Relaxed structures from a DFT study of Al(CH3O)Cl2 adsorbed on Al-terminated Al3Ta(110)

They can include metastable forms and reference structures, such as a clean host or a free molecule. Learned potentials proposed many of the starting structures, and made any amorphous part.

A slab (Al67CCl2H3OTa18), relaxed in rev-vdW-DF2 with the first 48 atoms held:
92
Lattice="10.8783 0 0 -2.7196 12.8247 0 0 0 25" pbc="T T F"
Al 1.36 2.138 6
Al 4.079 2.138 6
Al 6.799 2.138 6
Al 9.518 2.138 6
Al -1.36 6.412 6
Al 1.36 6.412 6
Al 4.079 6.412 6
Al 6.799 6.412 6
Al -1.36 10.687 6
Al 1.36 10.687 6
Al 4.079 10.687 6
Al 6.799 10.687 6
Al 0 0 7.36
Ta 2.72 0 7.36
Al 5.439 0 7.36
Ta 8.159 0 7.36
Ta 0 4.275 7.36
Al 2.72 4.275 7.36
Ta 5.439 4.275 7.36
Al 8.159 4.275 7.36
Al 0 8.55 7.36
Ta 2.72 8.55 7.36
Al 5.439 8.55 7.36
Ta 8.159 8.55 7.36
Al 1.36 2.138 8.72
Al 4.079 2.138 8.72
Al 6.799 2.138 8.72
Al 9.518 2.138 8.72
Al -1.36 6.412 8.72
Al 1.36 6.412 8.72
Al 4.079 6.412 8.72
Al 6.799 6.412 8.72
Al -1.36 10.687 8.72
Al 1.36 10.687 8.72
Al 4.079 10.687 8.72
Al 6.799 10.687 8.72
Ta 0 0 10.079
Al 2.72 0 10.079
Ta 5.439 0 10.079
Al 8.159 0 10.079
Al 0 4.275 10.079
Ta 2.72 4.275 10.079
Al 5.439 4.275 10.079
Ta 8.159 4.275 10.079
Ta 0 8.55 10.079
Al 2.72 8.55 10.079
Ta 5.439 8.55 10.079
Al 8.159 8.55 10.079
Al 1.358 2.134 11.408
Al 4.082 2.138 11.379
Al 6.799 2.14 11.44
Al 9.513 2.134 11.402
Al 1.357 6.416 11.413
Al 4.079 6.411 11.39
Al 6.799 6.411 11.429
Al 9.515 6.416 11.401
Al -1.358 10.684 11.413
Al 1.361 10.688 11.413
Al 4.08 10.691 11.421
Al 6.8 10.684 11.417
Ta 2.723 -0.001 12.788
Ta 8.165 0.013 12.799
Ta -0.01 4.276 12.777
Ta 5.417 4.272 12.822
Ta 8.165 8.537 12.79
Ta 2.722 8.552 12.791
Al 5.448 0.016 13.023
Al 2.686 4.279 12.961
Al 8.15 4.273 12.985
Al 5.445 8.539 13.038
Al 0.007 8.557 13.001
Al -2.712 12.812 12.999
Al 1.348 2.138 14.048
Al 4.021 2.135 13.976
Al 9.559 2.125 14.019
Al -1.335 6.424 14.022
Al 4.041 6.415 13.997
Al 1.35 6.411 14.055
Al 6.83 6.431 14.146
Al -1.363 10.677 14.052
Al 1.363 10.691 14.053
Al 4.087 10.693 14.06
Al 6.8 10.686 14.058
Al 6.857 2.106 14.17
Al 5.51 4.171 15.562
O 6.578 2.701 15.932
Cl 6.759 5.89 16.515
H 7.6 1.28 17.049
Cl 3.859 3.974 16.958
C 7.188 2.292 17.171
H 7.997 2.99 17.435
H 6.426 2.291 17.962

A slab (Al67CCl2H3OTa18), relaxed in rev-vdW-DF2 with the first 48 atoms held:
92
Lattice="10.8783 0 0 -2.7196 12.8247 0 0 0 25" pbc="T T F"
Al 1.36 2.138 6
Al 4.079 2.138 6
Al 6.799 2.138 6
Al 9.518 2.138 6
Al -1.36 6.412 6
Al 1.36 6.412 6
Al 4.079 6.412 6
Al 6.799 6.412 6
Al -1.36 10.687 6
Al 1.36 10.687 6
Al 4.079 10.687 6
Al 6.799 10.687 6
Al 0 0 7.36
Ta 2.72 0 7.36
Al 5.439 0 7.36
Ta 8.159 0 7.36
Ta 0 4.275 7.36
Al 2.72 4.275 7.36
Ta 5.439 4.275 7.36
Al 8.159 4.275 7.36
Al 0 8.55 7.36
Ta 2.72 8.55 7.36
Al 5.439 8.55 7.36
Ta 8.159 8.55 7.36
Al 1.36 2.138 8.72
Al 4.079 2.138 8.72
Al 6.799 2.138 8.72
Al 9.518 2.138 8.72
Al -1.36 6.412 8.72
Al 1.36 6.412 8.72
Al 4.079 6.412 8.72
Al 6.799 6.412 8.72
Al -1.36 10.687 8.72
Al 1.36 10.687 8.72
Al 4.079 10.687 8.72
Al 6.799 10.687 8.72
Ta 0 0 10.079
Al 2.72 0 10.079
Ta 5.439 0 10.079
Al 8.159 0 10.079
Al 0 4.275 10.079
Ta 2.72 4.275 10.079
Al 5.439 4.275 10.079
Ta 8.159 4.275 10.079
Ta 0 8.55 10.079
Al 2.72 8.55 10.079
Ta 5.439 8.55 10.079
Al 8.159 8.55 10.079
Al 1.355 2.141 11.401
Al 4.078 2.14 11.41
Al 6.801 2.137 11.378
Al 9.518 2.136 11.441
Al -1.359 6.41 11.418
Al 1.362 6.41 11.413
Al 4.08 6.414 11.413
Al 6.8 6.417 11.419
Al -1.364 10.684 11.402
Al 1.356 10.682 11.411
Al 4.079 10.688 11.39
Al 6.799 10.689 11.428
Ta 8.137 0.003 12.822
Ta 0.008 4.263 12.798
Ta 5.443 4.274 12.789
Ta 2.721 8.547 12.789
Ta 8.165 8.564 12.793
Ta -0.01 12.821 12.777
Al 10.87 0.003 12.985
Al 2.729 4.283 12.996
Al 8.167 4.263 13.026
Al 0.006 8.539 13.002
Al 5.446 8.563 13.036
Al 2.687 12.82 12.961
Al 4.067 2.135 14.05
Al 6.743 2.138 13.975
Al 1.399 2.151 14.019
Al -1.333 10.677 14.022
Al 4.039 10.683 13.997
Al -1.361 6.415 14.059
Al 1.356 6.403 14.052
Al 4.086 6.414 14.053
Al 6.806 6.419 14.06
Al 1.351 10.688 14.054
Al 6.828 10.67 14.145
Al 9.577 2.172 14.171
Al 8.23 0.103 15.562
O 9.297 1.574 15.932
Cl 6.761 11.209 16.514
Cl 6.579 0.298 16.958
H -0.558 2.996 17.046
C 9.891 1.992 17.176
H -0.194 1.286 17.464
H 9.115 2.016 17.953

A slab (Al67CCl2H3OTa18), relaxed in rev-vdW-DF2 with the first 48 atoms held:
92
Lattice="10.8783 0 0 -2.7196 12.8247 0 0 0 25" pbc="T T F"
Al 1.36 2.138 6
Al 4.079 2.138 6
Al 6.799 2.138 6
Al 9.518 2.138 6
Al -1.36 6.412 6
Al 1.36 6.412 6
Al 4.079 6.412 6
Al 6.799 6.412 6
Al -1.36 10.687 6
Al 1.36 10.687 6
Al 4.079 10.687 6
Al 6.799 10.687 6
Al 0 0 7.36
Ta 2.72 0 7.36
Al 5.439 0 7.36
Ta 8.159 0 7.36
Ta 0 4.275 7.36
Al 2.72 4.275 7.36
Ta 5.439 4.275 7.36
Al 8.159 4.275 7.36
Al 0 8.55 7.36
Ta 2.72 8.55 7.36
Al 5.439 8.55 7.36
Ta 8.159 8.55 7.36
Al 1.36 2.138 8.72
Al 4.079 2.138 8.72
Al 6.799 2.138 8.72
Al 9.518 2.138 8.72
Al -1.36 6.412 8.72
Al 1.36 6.412 8.72
Al 4.079 6.412 8.72
Al 6.799 6.412 8.72
Al -1.36 10.687 8.72
Al 1.36 10.687 8.72
Al 4.079 10.687 8.72
Al 6.799 10.687 8.72
Ta 0 0 10.079
Al 2.72 0 10.079
Ta 5.439 0 10.079
Al 8.159 0 10.079
Al 0 4.275 10.079
Ta 2.72 4.275 10.079
Al 5.439 4.275 10.079
Ta 8.159 4.275 10.079
Ta 0 8.55 10.079
Al 2.72 8.55 10.079
Ta 5.439 8.55 10.079
Al 8.159 8.55 10.079
Al 1.361 2.139 11.413
Al 4.08 2.141 11.421
Al 6.8 2.134 11.417
Al 9.52 2.134 11.413
Al 1.362 6.413 11.379
Al 4.079 6.415 11.44
Al 6.793 6.409 11.402
Al 9.516 6.409 11.408
Al -1.363 10.691 11.413
Al 1.359 10.686 11.39
Al 4.079 10.686 11.429
Al 6.795 10.691 11.401
Ta 2.721 0.002 12.791
Ta 0.003 4.274 12.788
Ta 5.446 4.288 12.799
Ta 2.698 8.548 12.822
Ta 8.149 8.551 12.777
Ta 5.445 12.812 12.79
Al 0.007 0.008 13.001
Al 2.728 4.291 13.023
Al 8.167 4.262 12.999
Al 5.431 8.549 12.985
Al -0.033 8.554 12.961
Al 2.726 12.815 13.038
Al 1.301 6.411 13.976
Al 6.84 6.4 14.019
Al 9.506 6.413 14.048
Al 1.321 10.69 13.996
Al 6.823 10.699 14.022
Al 1.363 2.142 14.053
Al 4.087 2.144 14.06
Al 6.8 2.136 14.058
Al 9.515 2.127 14.052
Al -1.37 10.686 14.055
Al 4.11 10.707 14.146
Al 4.137 6.381 14.17
Al 2.79 8.446 15.562
O 3.863 6.98 15.931
Cl 4.034 10.168 16.516
H 4.954 5.588 17.018
Cl 1.138 8.239 16.955
C 4.438 6.545 17.178
H 5.158 7.297 17.535
H 3.637 6.418 17.919

A slab (Al67CCl2H3OTa18), relaxed in rev-vdW-DF2 with the first 48 atoms held:
92
Lattice="10.8783 0 0 -2.7196 12.8247 0 0 0 25" pbc="T T F"
Al 1.36 2.138 6
Al 4.079 2.138 6
Al 6.799 2.138 6
Al 9.518 2.138 6
Al -1.36 6.412 6
Al 1.36 6.412 6
Al 4.079 6.412 6
Al 6.799 6.412 6
Al -1.36 10.687 6
Al 1.36 10.687 6
Al 4.079 10.687 6
Al 6.799 10.687 6
Al 0 0 7.36
Ta 2.72 0 7.36
Al 5.439 0 7.36
Ta 8.159 0 7.36
Ta 0 4.275 7.36
Al 2.72 4.275 7.36
Ta 5.439 4.275 7.36
Al 8.159 4.275 7.36
Al 0 8.55 7.36
Ta 2.72 8.55 7.36
Al 5.439 8.55 7.36
Ta 8.159 8.55 7.36
Al 1.36 2.138 8.72
Al 4.079 2.138 8.72
Al 6.799 2.138 8.72
Al 9.518 2.138 8.72
Al -1.36 6.412 8.72
Al 1.36 6.412 8.72
Al 4.079 6.412 8.72
Al 6.799 6.412 8.72
Al -1.36 10.687 8.72
Al 1.36 10.687 8.72
Al 4.079 10.687 8.72
Al 6.799 10.687 8.72
Ta 0 0 10.079
Al 2.72 0 10.079
Ta 5.439 0 10.079
Al 8.159 0 10.079
Al 0 4.275 10.079
Ta 2.72 4.275 10.079
Al 5.439 4.275 10.079
Ta 8.159 4.275 10.079
Ta 0 8.55 10.079
Al 2.72 8.55 10.079
Ta 5.439 8.55 10.079
Al 8.159 8.55 10.079
Al 1.361 2.139 11.413
Al 4.08 2.142 11.419
Al 6.8 2.135 11.418
Al 9.52 2.135 11.413
Al 1.359 6.413 11.39
Al 4.079 6.414 11.428
Al 6.794 6.409 11.402
Al 9.515 6.407 11.411
Al -1.361 10.69 11.41
Al 1.361 10.687 11.378
Al 4.078 10.686 11.441
Al 6.794 10.691 11.401
Ta 2.723 0 12.789
Ta 0.001 4.272 12.789
Ta 5.445 4.289 12.793
Ta 8.148 8.546 12.777
Ta 2.698 8.553 12.822
Ta 5.446 12.813 12.798
Al 0.009 0.008 12.996
Al 2.726 4.288 13.036
Al 8.165 4.264 13.002
Al -0.034 8.545 12.96
Al 5.43 8.553 12.985
Al 2.727 12.813 13.026
Al 1.319 6.408 13.996
Al 6.826 6.402 14.022
Al -1.372 10.685 14.05
Al 1.303 10.687 13.975
Al 6.838 10.7 14.019
Al 1.366 2.14 14.053
Al 4.086 2.144 14.06
Al 6.797 2.14 14.059
Al 9.515 2.128 14.052
Al 4.109 6.395 14.146
Al 9.51 6.413 14.054
Al 4.138 10.721 14.171
Al 2.792 8.652 15.56
O 3.859 10.123 15.932
Cl 4.04 6.932 16.515
Cl 1.14 8.85 16.956
H 4.896 11.54 17.039
C 4.437 10.551 17.18
H 5.205 9.83 17.5
H 3.646 10.612 17.94

A slab (Al67CCl2H3OTa18), relaxed in rev-vdW-DF2 with the first 48 atoms held:
92
Lattice="10.8783 0 0 -2.7196 12.8247 0 0 0 25" pbc="T T F"
Al 1.36 2.138 6
Al 4.079 2.138 6
Al 6.799 2.138 6
Al 9.518 2.138 6
Al -1.36 6.412 6
Al 1.36 6.412 6
Al 4.079 6.412 6
Al 6.799 6.412 6
Al -1.36 10.687 6
Al 1.36 10.687 6
Al 4.079 10.687 6
Al 6.799 10.687 6
Al 0 0 7.36
Ta 2.72 0 7.36
Al 5.439 0 7.36
Ta 8.159 0 7.36
Ta 0 4.275 7.36
Al 2.72 4.275 7.36
Ta 5.439 4.275 7.36
Al 8.159 4.275 7.36
Al 0 8.55 7.36
Ta 2.72 8.55 7.36
Al 5.439 8.55 7.36
Ta 8.159 8.55 7.36
Al 1.36 2.138 8.72
Al 4.079 2.138 8.72
Al 6.799 2.138 8.72
Al 9.518 2.138 8.72
Al -1.36 6.412 8.72
Al 1.36 6.412 8.72
Al 4.079 6.412 8.72
Al 6.799 6.412 8.72
Al -1.36 10.687 8.72
Al 1.36 10.687 8.72
Al 4.079 10.687 8.72
Al 6.799 10.687 8.72
Ta 0 0 10.079
Al 2.72 0 10.079
Ta 5.439 0 10.079
Al 8.159 0 10.079
Al 0 4.275 10.079
Ta 2.72 4.275 10.079
Al 5.439 4.275 10.079
Ta 8.159 4.275 10.079
Ta 0 8.55 10.079
Al 2.72 8.55 10.079
Ta 5.439 8.55 10.079
Al 8.159 8.55 10.079
Al 1.359 2.14 11.44
Al 4.074 2.134 11.402
Al 6.797 2.134 11.408
Al 9.521 2.138 11.379
Al -1.36 6.411 11.39
Al 1.359 6.411 11.429
Al 4.076 6.416 11.401
Al 6.796 6.416 11.413
Al -1.359 10.691 11.421
Al 1.361 10.684 11.417
Al 4.081 10.684 11.413
Al 6.8 10.688 11.413
Ta 2.727 0.013 12.799
Ta 8.162 -0.001 12.788
Ta -0.021 4.272 12.822
Ta 5.429 4.276 12.777
Ta 2.726 8.537 12.79
Ta 8.161 8.552 12.791
Al 0.009 0.016 13.023
Al 2.712 4.274 12.986
Al 8.126 4.279 12.961
Al 0.007 8.54 13.039
Al 5.446 8.557 13.001
Al 2.728 12.812 12.999
Al 4.121 2.126 14.02
Al 6.787 2.138 14.048
Al 9.46 2.135 13.976
Al 4.104 6.424 14.022
Al 9.48 6.415 13.996
Al 1.391 6.432 14.146
Al 6.789 6.411 14.055
Al -1.352 10.693 14.06
Al 1.361 10.686 14.058
Al 4.076 10.677 14.052
Al 6.802 10.691 14.053
Al 1.418 2.104 14.169
Al 0.071 4.171 15.561
O 1.139 2.7 15.929
Cl 1.317 5.89 16.516
H 2.151 1.271 17.043
Cl 9.294 3.965 16.953
C 1.718 2.272 17.177
H 2.504 2.978 17.483
H 0.932 2.238 17.944
